Relaxed structures from a DFT study of BuPO3H2 adsorbed on 4H-SiC(0001), with one OH on each top Si atom

They can include metastable forms and reference structures, such as a clean host or a free molecule. Learned potentials proposed many of the starting structures, and made any amorphous part.

A slab (C92H55O25PSi88), relaxed in r2SCAN+rVV10 with the first 66 atoms held:
261
Lattice="14.0911 0 0 -4.026 12.7843 0 0 0 35" pbc="T T F"
H 0 0 5
H 3.02 0.581 5
H 6.039 1.162 5
H 9.059 1.743 5
H 12.078 2.324 5
H 1.007 2.905 5
H 4.026 3.486 5
H 7.046 4.067 5
H 10.065 4.649 5
H -1.006 5.23 5
H 2.013 5.811 5
H 5.033 6.392 5
H 8.052 6.973 5
H 11.072 7.554 5
H 0 8.135 5
H 3.02 8.716 5
H 6.039 9.297 5
H 9.059 9.879 5
H -2.013 10.46 5
H 1.007 11.041 5
H 4.026 11.622 5
H 7.046 12.203 5
C 0 0 6.098
C 3.019 0.581 6.098
C 6.039 1.162 6.098
C 9.059 1.743 6.098
C 12.078 2.324 6.098
C 1.006 2.906 6.098
C 4.026 3.487 6.098
C 7.045 4.068 6.098
C 10.065 4.649 6.098
C -1.006 5.23 6.098
C 2.013 5.811 6.098
C 5.032 6.392 6.098
C 8.052 6.973 6.098
C 11.072 7.554 6.098
C 0 8.136 6.098
C 3.019 8.717 6.098
C 6.039 9.298 6.098
C 9.059 9.879 6.098
C -2.013 10.46 6.098
C 1.006 11.041 6.098
C 4.026 11.622 6.098
C 7.045 12.203 6.098
Si 9.394 0 6.729
Si 12.414 0.581 6.729
Si 1.342 1.162 6.729
Si 4.362 1.743 6.729
Si 7.381 2.324 6.729
Si 10.4 2.906 6.729
Si -0.671 3.487 6.729
Si 2.349 4.068 6.729
Si 5.368 4.649 6.729
Si 8.387 5.23 6.729
Si 11.407 5.811 6.729
Si 0.336 6.392 6.729
Si 3.355 6.973 6.729
Si 6.375 7.554 6.729
Si 9.394 8.136 6.729
Si -1.677 8.717 6.729
Si 1.342 9.298 6.729
Si 4.362 9.879 6.729
Si 7.381 10.46 6.729
Si 10.4 11.041 6.729
Si -0.671 11.622 6.729
Si 2.349 12.203 6.729
C 9.394 0.001 8.618
C 12.413 0.582 8.616
C 1.343 1.161 8.616
C 4.361 1.744 8.616
C 7.381 2.325 8.618
C 10.399 2.906 8.617
C -0.671 3.486 8.616
C 2.348 4.069 8.616
C 5.37 4.648 8.618
C 8.387 5.231 8.618
C 11.407 5.809 8.617
C 0.335 6.393 8.616
C 3.357 6.972 8.618
C 6.374 7.555 8.617
C 9.394 8.134 8.617
C -1.678 8.717 8.616
C 1.343 9.297 8.617
C 4.361 9.88 8.617
C 7.381 10.46 8.617
C 10.4 11.042 8.616
C -0.67 11.621 8.616
C 2.348 12.204 8.616
Si -0.001 0.001 9.244
Si 3.021 0.58 9.244
Si 6.038 1.162 9.244
Si 9.058 1.744 9.249
Si 12.077 2.325 9.244
Si 1.007 2.904 9.244
Si 4.024 3.488 9.244
Si 7.047 4.067 9.25
Si 10.062 4.648 9.247
Si -1.006 5.228 9.244
Si 2.012 5.812 9.245
Si 5.035 6.391 9.248
Si 8.05 6.973 9.248
Si 11.072 7.553 9.244
Si 0 8.136 9.245
Si 3.021 8.715 9.246
Si 6.037 9.299 9.246
Si 9.059 9.878 9.244
Si -2.014 10.461 9.244
Si 1.008 11.039 9.245
Si 4.025 11.623 9.246
Si 7.045 12.203 9.245
C -0.002 0.003 11.127
C 3.023 0.577 11.126
C 6.037 1.163 11.125
C 9.06 1.743 11.134
C 12.075 2.326 11.127
C 1.009 2.902 11.126
C 4.023 3.489 11.125
C 7.049 4.065 11.136
C 10.061 4.649 11.132
C -1.003 5.226 11.126
C 2.011 5.814 11.127
C 5.037 6.388 11.133
C 8.049 6.975 11.133
C 11.076 7.551 11.126
C -0.001 8.138 11.127
C 3.024 8.713 11.13
C 6.036 9.301 11.129
C 9.062 9.876 11.127
C -2.015 10.463 11.127
C 1.01 11.037 11.127
C 4.024 11.625 11.129
C 7.048 12.201 11.128
Si 7.712 0.586 11.765
Si 10.739 1.158 11.765
Si -0.34 1.747 11.761
Si 2.688 2.319 11.76
Si 5.698 2.907 11.761
Si 8.724 3.483 11.78
Si 11.74 4.071 11.761
Si 0.676 4.643 11.761
Si 3.687 5.233 11.764
Si 6.713 5.805 11.777
Si 9.728 6.395 11.761
Si -1.337 6.968 11.759
Si 1.675 7.558 11.764
Si 4.702 8.129 11.769
Si 7.712 8.722 11.761
Si 10.741 9.293 11.76
Si -0.339 9.883 11.762
Si 2.688 10.455 11.764
Si 5.699 11.045 11.764
Si 8.727 11.619 11.761
Si -2.352 12.207 11.762
Si 0.675 12.779 11.762
C 2.689 2.306 13.649
C 5.686 2.91 13.641
C 11.73 4.074 13.65
C 9.721 6.399 13.648
C 7.703 8.729 13.649
C 7.701 0.59 13.656
C 10.741 1.148 13.656
C -0.35 1.751 13.653
C 8.723 3.475 13.687
C 0.679 4.631 13.651
C 3.678 5.238 13.652
C 6.716 5.801 13.678
C -1.333 6.957 13.65
C 1.665 7.562 13.656
C 4.704 8.12 13.663
C 10.743 9.282 13.653
C -0.35 9.886 13.655
C 2.69 10.444 13.655
C 5.689 11.05 13.657
C 8.729 11.609 13.652
C -2.363 12.211 13.653
C 0.676 12.767 13.652
Si 14.07 0.007 14.262
Si 3.023 0.559 14.261
Si 6.014 1.171 14.26
Si 9.061 1.718 14.276
Si 12.057 2.33 14.262
Si 1.011 2.881 14.26
Si 4.004 3.49 14.26
Si 7.03 4.049 14.295
Si 10.051 4.658 14.265
Si -0.999 5.206 14.258
Si 1.994 5.815 14.262
Si 5.033 6.372 14.284
Si 8.042 6.987 14.259
Si 11.079 7.534 14.255
Si -0.02 8.141 14.261
Si 3.023 8.696 14.267
Si 6.019 9.305 14.265
Si 9.061 9.861 14.254
Si -2.034 10.467 14.262
Si 1.01 11.019 14.263
Si 4.003 11.63 14.265
Si 7.049 12.183 14.262
O 2.997 0.434 15.91
O 5.891 1.17 15.909
O 9.04 1.565 15.921
O 11.93 2.32 15.911
O 0.983 2.756 15.909
O 3.853 3.48 15.907
O 6.968 3.86 15.912
O 10.048 4.726 15.928
O -1.024 5.091 15.908
O 1.854 5.8 15.91
O 4.923 6.227 15.919
O 7.987 7.027 15.902
O 11.077 7.411 15.912
O -0.157 8.132 15.911
O 2.989 8.58 15.916
O 5.904 9.305 15.917
O 9.04 9.746 15.907
O -2.167 10.458 15.912
O 0.98 10.895 15.912
O 3.878 11.621 15.915
O 7.027 12.06 15.912
O 9.917 12.78 15.912
H 10.507 5.534 16.228
H 3.841 0.684 16.317
H 0.215 0.798 16.32
H 9.889 1.774 16.34
H 6.242 1.989 16.299
H 1.832 2.998 16.313
H 12.3 3.115 16.326
H 4.175 4.299 16.317
H -0.174 5.332 16.311
H 2.25 6.58 16.329
H -2.155 7.659 16.294
H 8.276 7.885 16.252
H 3.832 8.822 16.33
H 0.214 8.929 16.322
H 9.888 10.005 16.303
H 6.232 10.129 16.31
H 1.825 11.138 16.322
H -1.8 11.259 16.32
H 7.875 12.304 16.318
H 4.223 12.434 16.318
H 5.684 6.389 16.504
H 6.825 4.546 16.61
H 9.18 4.343 17.355
O 6.638 5.455 17.963
H 9.425 7.033 18.047
H 7.274 8.283 18.203
O 8.907 4.296 18.307
H 7.386 10.8 18.295
H 9.503 9.487 18.525
P 7.89 5.4 18.769
C 8.79 6.937 18.933
C 7.904 8.172 19.092
C 8.731 9.437 19.3
C 7.883 10.699 19.263
H 8.488 11.594 19.42
H 9.459 6.815 19.792
H 7.219 8.037 19.936
H 7.109 10.678 20.033
O 7.596 5.009 20.284
H 9.263 9.367 20.255
H 6.822 4.44 20.358

A slab (C92H55O25PSi88), relaxed in r2SCAN+rVV10 with the first 66 atoms held:
261
Lattice="14.0911 0 0 -4.026 12.7843 0 0 0 35" pbc="T T F"
H 0 0 5
H 3.02 0.581 5
H 6.039 1.162 5
H 9.059 1.743 5
H 12.078 2.324 5
H 1.007 2.905 5
H 4.026 3.486 5
H 7.046 4.067 5
H 10.065 4.649 5
H -1.006 5.23 5
H 2.013 5.811 5
H 5.033 6.392 5
H 8.052 6.973 5
H 11.072 7.554 5
H 0 8.135 5
H 3.02 8.716 5
H 6.039 9.297 5
H 9.059 9.879 5
H -2.013 10.46 5
H 1.007 11.041 5
H 4.026 11.622 5
H 7.046 12.203 5
C 0 0 6.098
C 3.019 0.581 6.098
C 6.039 1.162 6.098
C 9.059 1.743 6.098
C 12.078 2.324 6.098
C 1.006 2.906 6.098
C 4.026 3.487 6.098
C 7.045 4.068 6.098
C 10.065 4.649 6.098
C -1.006 5.23 6.098
C 2.013 5.811 6.098
C 5.032 6.392 6.098
C 8.052 6.973 6.098
C 11.072 7.554 6.098
C 0 8.136 6.098
C 3.019 8.717 6.098
C 6.039 9.298 6.098
C 9.059 9.879 6.098
C -2.013 10.46 6.098
C 1.006 11.041 6.098
C 4.026 11.622 6.098
C 7.045 12.203 6.098
Si 9.394 0 6.729
Si 12.414 0.581 6.729
Si 1.342 1.162 6.729
Si 4.362 1.743 6.729
Si 7.381 2.324 6.729
Si 10.4 2.906 6.729
Si -0.671 3.487 6.729
Si 2.349 4.068 6.729
Si 5.368 4.649 6.729
Si 8.387 5.23 6.729
Si 11.407 5.811 6.729
Si 0.336 6.392 6.729
Si 3.355 6.973 6.729
Si 6.375 7.554 6.729
Si 9.394 8.136 6.729
Si -1.677 8.717 6.729
Si 1.342 9.298 6.729
Si 4.362 9.879 6.729
Si 7.381 10.46 6.729
Si 10.4 11.041 6.729
Si -0.671 11.622 6.729
Si 2.349 12.203 6.729
C 9.395 -0.001 8.616
C 12.413 0.582 8.616
C 1.343 1.161 8.616
C 4.361 1.744 8.617
C 7.382 2.323 8.616
C 10.4 2.906 8.616
C -0.67 3.486 8.617
C 2.348 4.069 8.618
C 5.369 4.648 8.617
C 8.387 5.23 8.616
C 11.407 5.811 8.616
C 0.335 6.393 8.618
C 3.356 6.972 8.617
C 6.374 7.555 8.617
C 9.396 8.134 8.617
C -1.676 8.717 8.619
C 1.343 9.296 8.618
C 4.36 9.879 8.618
C 7.382 10.459 8.616
C 10.4 11.041 8.617
C -0.67 11.621 8.617
C 2.348 12.204 8.617
Si -0.001 0.001 9.245
Si 3.02 0.58 9.245
Si 6.038 1.163 9.245
Si 9.059 1.742 9.245
Si 12.077 2.325 9.244
Si 1.008 2.904 9.245
Si 4.025 3.488 9.246
Si 7.046 4.066 9.245
Si 10.064 4.649 9.245
Si -1.007 5.229 9.245
Si 2.012 5.813 9.248
Si 5.033 6.39 9.246
Si 8.051 6.974 9.245
Si 11.073 7.553 9.246
Si 0.001 8.135 9.249
Si 3.019 8.714 9.248
Si 6.038 9.298 9.245
Si 9.06 9.877 9.245
Si -2.014 10.46 9.245
Si 1.007 11.04 9.245
Si 4.025 11.623 9.244
Si 7.047 12.202 9.244
C -0.002 0.002 11.127
C 3.023 0.578 11.129
C 6.037 1.165 11.128
C 9.062 1.74 11.127
C 12.076 2.327 11.127
C 1.01 2.901 11.126
C 4.024 3.489 11.129
C 7.049 4.063 11.128
C 10.063 4.651 11.127
C -1.005 5.228 11.127
C 2.011 5.814 11.133
C 5.036 6.387 11.129
C 8.051 6.975 11.127
C 11.077 7.55 11.131
C 0.002 8.136 11.137
C 3.022 8.711 11.134
C 6.038 9.3 11.127
C 9.063 9.875 11.128
C -2.014 10.462 11.129
C 1.009 11.038 11.128
C 4.025 11.625 11.127
C 7.049 12.199 11.127
Si 7.713 0.586 11.762
Si 10.74 1.157 11.762
Si -0.339 1.747 11.761
Si 2.688 2.32 11.766
Si 5.7 2.909 11.764
Si 8.727 3.481 11.763
Si 11.739 4.071 11.762
Si 0.673 4.642 11.761
Si 3.686 5.232 11.769
Si 6.715 5.805 11.763
Si 9.726 6.394 11.762
Si -1.337 6.967 11.769
Si 1.677 7.555 11.781
Si 4.703 8.129 11.762
Si 7.715 8.719 11.761
Si 10.741 9.292 11.763
Si -0.338 9.881 11.764
Si 2.688 10.457 11.76
Si 5.7 11.045 11.762
Si 8.728 11.617 11.762
Si -2.352 12.207 11.763
Si 0.675 12.78 11.763
C 0.674 4.631 13.639
C 2.691 10.449 13.648
C 7.703 0.59 13.652
C 10.742 1.145 13.653
C -0.351 1.749 13.651
C 2.691 2.31 13.659
C 5.691 2.912 13.655
C 8.73 3.47 13.654
C 11.728 4.075 13.652
C 3.679 5.235 13.66
C 6.719 5.794 13.653
C 9.717 6.398 13.653
C -1.334 6.957 13.667
C 1.672 7.558 13.692
C 4.709 8.119 13.651
C 7.707 8.723 13.653
C 10.744 9.282 13.656
C -0.348 9.884 13.656
C 5.69 11.048 13.654
C 8.73 11.606 13.653
C -2.362 12.211 13.655
C 0.677 12.769 13.655
Si 14.069 0.006 14.262
Si 3.022 0.56 14.266
Si 6.02 1.169 14.264
Si 9.063 1.721 14.262
Si 12.057 2.33 14.262
Si 1.006 2.885 14.26
Si 4.009 3.492 14.273
Si 7.05 4.044 14.264
Si 10.045 4.652 14.263
Si -0.998 5.2 14.265
Si 1.995 5.794 14.295
Si 5.039 6.366 14.263
Si 8.032 6.976 14.265
Si 11.071 7.531 14.263
Si -0.018 8.142 14.267
Si 3.038 8.707 14.262
Si 6.025 9.303 14.255
Si 9.063 9.858 14.263
Si -2.034 10.467 14.262
Si 1.012 11.021 14.257
Si 4.006 11.631 14.264
Si 7.05 12.181 14.263
O 2.987 0.426 15.913
O 5.893 1.15 15.912
O 9.034 1.597 15.911
O 11.924 2.317 15.91
O 0.953 2.744 15.907
O 3.895 3.466 15.92
O 7.02 3.919 15.912
O 9.919 4.64 15.912
O -1.012 5.081 15.914
O 1.791 5.647 15.899
O 4.993 6.243 15.904
O 7.908 6.966 15.912
O 11.009 7.407 15.912
O -0.141 8.196 15.934
O 3.131 8.694 15.919
O 5.898 9.286 15.908
O 9.028 9.741 15.912
O -2.151 10.452 15.913
O 0.972 10.876 15.906
O 3.885 11.632 15.912
O 7.019 12.054 15.911
O 9.918 12.777 15.911
H 4.052 8.819 16.221
H 3.811 0.713 16.336
H 0.219 0.792 16.321
H 9.876 1.846 16.322
H 6.255 1.949 16.328
H 1.755 3.072 16.343
H 12.287 3.117 16.323
H 7.858 4.173 16.327
H -0.12 5.161 16.295
H 10.283 5.436 16.329
H 8.287 7.757 16.326
H 0.119 9.068 16.286
H 9.86 10.013 16.328
H 6.246 10.09 16.325
H 1.779 11.18 16.348
H -1.797 11.258 16.322
H 7.86 12.306 16.324
H 4.244 12.44 16.313
H 4.266 4.25 16.352
H 5.81 6.505 16.353
H -2.292 7.737 16.361
H 2.326 5.993 16.675
H 2.301 8.839 17.322
H -0.028 7.211 17.427
O 2.716 6.409 18.156
O 1.845 8.817 18.206
O 0.192 6.914 18.337
P 1.681 7.324 18.708
H 4.145 8.451 19.658
C 1.666 7.389 20.494
C 3.995 8.442 20.742
H 3.519 6.348 20.809
H 1.039 6.557 20.824
H 1.156 8.312 20.786
H 3.518 9.396 20.994
C 3.063 7.295 21.114
H 5.843 7.397 21.174
H 6.004 9.153 21.166
C 5.343 8.331 21.441
H 2.953 7.258 22.203
H 5.226 8.345 22.527

A slab (C92H55O25PSi88), relaxed in r2SCAN+rVV10 with the first 66 atoms held:
261
Lattice="14.0911 0 0 -4.026 12.7843 0 0 0 35" pbc="T T F"
H 0 0 5
H 3.02 0.581 5
H 6.039 1.162 5
H 9.059 1.743 5
H 12.078 2.324 5
H 1.007 2.905 5
H 4.026 3.486 5
H 7.046 4.067 5
H 10.065 4.649 5
H -1.006 5.23 5
H 2.013 5.811 5
H 5.033 6.392 5
H 8.052 6.973 5
H 11.072 7.554 5
H 0 8.135 5
H 3.02 8.716 5
H 6.039 9.297 5
H 9.059 9.879 5
H -2.013 10.46 5
H 1.007 11.041 5
H 4.026 11.622 5
H 7.046 12.203 5
C 0 0 6.098
C 3.019 0.581 6.098
C 6.039 1.162 6.098
C 9.059 1.743 6.098
C 12.078 2.324 6.098
C 1.006 2.906 6.098
C 4.026 3.487 6.098
C 7.045 4.068 6.098
C 10.065 4.649 6.098
C -1.006 5.23 6.098
C 2.013 5.811 6.098
C 5.032 6.392 6.098
C 8.052 6.973 6.098
C 11.072 7.554 6.098
C 0 8.136 6.098
C 3.019 8.717 6.098
C 6.039 9.298 6.098
C 9.059 9.879 6.098
C -2.013 10.46 6.098
C 1.006 11.041 6.098
C 4.026 11.622 6.098
C 7.045 12.203 6.098
Si 9.394 0 6.729
Si 12.414 0.581 6.729
Si 1.342 1.162 6.729
Si 4.362 1.743 6.729
Si 7.381 2.324 6.729
Si 10.4 2.906 6.729
Si -0.671 3.487 6.729
Si 2.349 4.068 6.729
Si 5.368 4.649 6.729
Si 8.387 5.23 6.729
Si 11.407 5.811 6.729
Si 0.336 6.392 6.729
Si 3.355 6.973 6.729
Si 6.375 7.554 6.729
Si 9.394 8.136 6.729
Si -1.677 8.717 6.729
Si 1.342 9.298 6.729
Si 4.362 9.879 6.729
Si 7.381 10.46 6.729
Si 10.4 11.041 6.729
Si -0.671 11.622 6.729
Si 2.349 12.203 6.729
C 9.395 -0.001 8.616
C 12.413 0.582 8.616
C 1.343 1.161 8.616
C 4.361 1.745 8.617
C 7.382 2.324 8.616
C 10.4 2.906 8.616
C -0.67 3.486 8.617
C 2.348 4.07 8.618
C 5.369 4.648 8.617
C 8.386 5.231 8.616
C 11.407 5.811 8.616
C 0.335 6.393 8.618
C 3.356 6.973 8.617
C 6.374 7.555 8.617
C 9.395 8.135 8.617
C -1.676 8.717 8.619
C 1.343 9.297 8.618
C 4.36 9.879 8.618
C 7.382 10.459 8.616
C 10.4 11.041 8.616
C -0.671 11.622 8.617
C 2.348 12.204 8.616
Si -0.001 0.001 9.245
Si 3.02 0.581 9.245
Si 6.038 1.163 9.245
Si 9.059 1.742 9.244
Si 12.077 2.326 9.244
Si 1.008 2.904 9.245
Si 4.024 3.488 9.246
Si 7.046 4.066 9.245
Si 10.063 4.65 9.244
Si -1.007 5.229 9.245
Si 2.012 5.813 9.249
Si 5.033 6.39 9.246
Si 8.051 6.974 9.245
Si 11.073 7.553 9.246
Si 0.001 8.135 9.249
Si 3.019 8.714 9.248
Si 6.038 9.298 9.245
Si 9.06 9.877 9.245
Si -2.014 10.461 9.245
Si 1.007 11.04 9.245
Si 4.025 11.623 9.244
Si 7.046 12.202 9.244
C -0.002 0.002 11.127
C 3.022 0.579 11.129
C 6.037 1.165 11.127
C 9.062 1.74 11.127
C 12.076 2.327 11.126
C 1.01 2.901 11.126
C 4.024 3.49 11.129
C 7.049 4.064 11.127
C 10.062 4.651 11.126
C -1.005 5.228 11.127
C 2.011 5.815 11.133
C 5.035 6.388 11.129
C 8.05 6.976 11.127
C 11.076 7.551 11.13
C 0.001 8.136 11.137
C 3.022 8.712 11.134
C 6.038 9.3 11.128
C 9.063 9.875 11.127
C -2.014 10.462 11.129
C 1.009 11.038 11.127
C 4.024 11.626 11.126
C 7.049 12.2 11.127
Si 7.713 0.586 11.762
Si 10.74 1.157 11.762
Si -0.34 1.747 11.761
Si 2.688 2.321 11.766
Si 5.699 2.91 11.764
Si 8.727 3.482 11.763
Si 11.738 4.072 11.762
Si 0.673 4.643 11.761
Si 3.686 5.233 11.769
Si 6.715 5.805 11.763
Si 9.726 6.395 11.762
Si -1.337 6.967 11.768
Si 1.677 7.555 11.781
Si 4.703 8.129 11.762
Si 7.715 8.72 11.762
Si 10.741 9.293 11.763
Si -0.339 9.882 11.763
Si 2.688 10.457 11.76
Si 5.7 11.045 11.762
Si 8.727 11.617 11.762
Si -2.352 12.208 11.763
Si 0.675 12.78 11.763
C 0.674 4.632 13.64
C 2.69 10.45 13.648
C 7.703 0.59 13.652
C 10.742 1.145 13.653
C -0.351 1.749 13.651
C 2.691 2.31 13.658
C 5.691 2.913 13.655
C 8.73 3.471 13.653
C 11.727 4.075 13.652
C 3.678 5.236 13.66
C 6.719 5.795 13.654
C 9.716 6.398 13.653
C -1.335 6.957 13.666
C 1.672 7.559 13.692
C 4.708 8.119 13.652
C 7.706 8.723 13.653
C 10.743 9.283 13.655
C -0.349 9.885 13.655
C 5.69 11.048 13.654
C 8.729 11.606 13.652
C -2.363 12.211 13.654
C 0.677 12.77 13.655
Si 14.069 0.007 14.262
Si 3.021 0.561 14.266
Si 6.019 1.169 14.263
Si 9.062 1.722 14.262
Si 12.056 2.33 14.262
Si 1.006 2.885 14.26
Si 4.008 3.492 14.273
Si 7.05 4.045 14.264
Si 10.045 4.653 14.263
Si -0.999 5.201 14.265
Si 1.996 5.796 14.296
Si 5.038 6.367 14.264
Si 8.032 6.977 14.265
Si 11.07 7.532 14.262
Si -0.019 8.143 14.265
Si 3.037 8.708 14.263
Si 6.025 9.303 14.255
Si 9.062 9.859 14.263
Si -2.034 10.468 14.261
Si 1.011 11.022 14.256
Si 4.006 11.632 14.264
Si 7.049 12.181 14.263
O 2.986 0.426 15.913
O 5.893 1.151 15.912
O 9.033 1.597 15.911
O 11.924 2.318 15.91
O 0.953 2.745 15.907
O 3.894 3.466 15.919
O 7.019 3.919 15.912
O 9.919 4.64 15.911
O -1.014 5.081 15.914
O 1.792 5.65 15.901
O 4.991 6.243 15.905
O 7.908 6.966 15.912
O 11.007 7.407 15.911
O -0.148 8.197 15.93
O 3.126 8.695 15.921
O 5.898 9.285 15.908
O 9.028 9.742 15.912
O -2.152 10.452 15.913
O 0.969 10.877 15.904
O 3.884 11.633 15.912
O 7.019 12.055 15.911
O 9.917 12.777 15.911
H 4.046 8.815 16.227
H 3.811 0.713 16.336
H 0.22 0.792 16.321
H 9.876 1.846 16.322
H 6.254 1.95 16.327
H 1.756 3.071 16.342
H 12.285 3.118 16.323
H 7.857 4.174 16.328
H -0.122 5.156 16.297
H 10.282 5.436 16.328
H 8.287 7.757 16.326
H 0.116 9.064 16.289
H 9.86 10.015 16.328
H 6.247 10.088 16.326
H 1.776 11.182 16.347
H -1.795 11.256 16.322
H 7.86 12.307 16.324
H 4.243 12.441 16.312
H 4.266 4.251 16.352
H 5.805 6.508 16.355
H -2.299 7.745 16.362
H 2.322 6.005 16.675
H 2.28 8.855 17.326
H -0.052 7.197 17.397
O 2.694 6.437 18.172
O 1.798 8.834 18.195
O 0.161 6.908 18.312
P 1.639 7.342 18.7
C 1.59 7.446 20.479
H 3.299 8.742 20.685
H 1.23 6.478 20.841
H 3.683 7.033 20.759
H 0.838 8.193 20.751
C 2.953 7.782 21.082
C 2.916 7.845 22.604
H 4.628 9.153 22.845
H 5.02 7.437 22.923
H 2.176 8.59 22.917
H 2.566 6.884 22.995
C 4.274 8.183 23.203
H 4.234 8.223 24.292
